Relaxed surfaces of SnAl2Te4 (I422)

Miller indices refer to the conventional cell with roughly a = 8.1 Å, c = 6.7 Å. A slab's termination, or an adsorbate's site, needn't be the most stable one. Unless it was free, the lattice is the bulk crystal's, which may come from another functional.

A (100) slab (8 Al, 4 Sn and 16 Te atoms), relaxed in r2SCAN+rVV10 with the first 10 atoms held:
28
Lattice="6.6849 0 0 0 8.0883 0 0 0 29.287" pbc="T T F"
Sn 0 0 12.621
Al 0 4.044 12.621
Al 3.342 4.044 12.621
Te 1.671 2.607 14.059
Te 5.014 5.481 14.059
Te 5.014 1.437 15.228
Te 1.671 6.651 15.228
Al 0 0 16.666
Al 3.342 0 16.666
Sn 3.342 4.044 16.666
Te 4.94 1.548 7.072
Te 1.745 6.54 7.072
Al 0 0 8.306
Al 3.342 0 8.44
Sn 3.342 4.044 8.922
Te 1.628 1.408 9.898
Te 5.057 6.681 9.898
Te 5.002 2.582 11.206
Te 1.683 5.507 11.206
Te 1.659 1.462 18.081
Te 5.026 6.626 18.081
Te 4.971 2.636 19.389
Te 1.714 5.452 19.389
Sn 0 0 20.365
Al 0 4.044 20.847
Al 3.342 4.044 20.981
Te 1.598 2.496 22.215
Te 5.087 5.592 22.215

A (110) slab (12 Al, 6 Sn and 24 Te atoms), relaxed in r2SCAN+rVV10 with the first 20 atoms held:
42
Lattice="6.6244 0 0 -0.1216 11.5431 0 0 0 31.4379" pbc="T T F"
Te 1.626 2.886 12.032
Te 4.877 8.657 12.032
Sn 4.938 2.886 12.859
Sn 1.565 8.657 12.859
Te 3.312 0 13.686
Te -0.061 5.772 13.686
Al 2.469 1.443 15.719
Te 6.495 1.86 15.719
Te 3.381 3.911 15.719
Al 0.782 4.329 15.719
Al 5.72 7.214 15.719
Te 3.122 7.632 15.719
Te 0.008 9.683 15.719
Al 4.034 10.1 15.719
Te 3.312 0 17.752
Te -0.061 5.772 17.752
Sn 0 0 18.579
Sn 3.251 5.772 18.579
Te 1.626 2.886 19.406
Te 4.877 8.657 19.406
Sn 0 0.002 7.756
Te 1.604 2.84 7.903
Te 4.9 8.701 7.903
Al 2.446 1.537 9.956
Al 0.826 4.364 9.965
Te 4.855 4.683 10.003
Te 1.646 6.857 9.999
Al 5.675 7.178 9.966
Al 4.058 10.003 9.954
Te 5.048 0.96 10.069
Te 1.455 10.581 10.067
Te 5.156 1.03 21.394
Te 4.73 4.794 21.428
Te 1.594 6.734 21.353
Al 5.625 7.205 21.425
Al 4.124 10.173 21.381
Al 0.655 4.148 21.549
Te 1.53 10.586 21.457
Al 2.599 1.628 21.561
Te 4.884 8.722 23.502
Te 1.636 2.909 23.567
Sn 1.88 8.558 23.615

A (310) slab (10 Al, 5 Sn and 20 Te atoms), relaxed in r2SCAN+rVV10 with the first 16 atoms held:
35
Lattice="6.6849 0 0 -3.3425 12.7887 0 0 0 28.147" pbc="T T F"
Al 0 3.837 11.516
Al 3.342 3.837 11.516
Te 1.671 9.861 12.255
Te 1.671 5.655 12.425
Sn 3.342 0 12.795
Te -1.671 7.134 13.165
Te 5.014 2.928 13.334
Al 0 8.952 14.074
Al 3.342 8.952 14.074
Te 1.671 2.188 14.813
Te -1.671 10.77 14.983
Sn 0 5.115 15.352
Te 1.671 12.25 15.722
Te 1.671 8.043 15.892
Al 0 1.279 16.631
Al 3.342 1.279 16.631
Te -1.768 12.318 6.92
Te 1.69 9.416 7.848
Sn 0.165 2.025 8.111
Al 0.006 11.258 8.587
Al 3.317 11.228 8.728
Te 5.015 4.677 9.644
Te 5.007 0.305 9.666
Te -1.617 10.516 10.544
Te 1.639 1.934 10.666
Sn 3.328 7.805 10.652
Te 5.047 3.172 17.381
Te -1.674 7.44 17.354
Sn 3.148 9.862 17.824
Te 1.546 4.799 18.191
Te 1.661 0.355 18.401
Al 3.358 6.444 19.221
Al -0.03 6.615 19.301
Te 1.768 8.431 20.086
Te 5.005 5.739 21.053
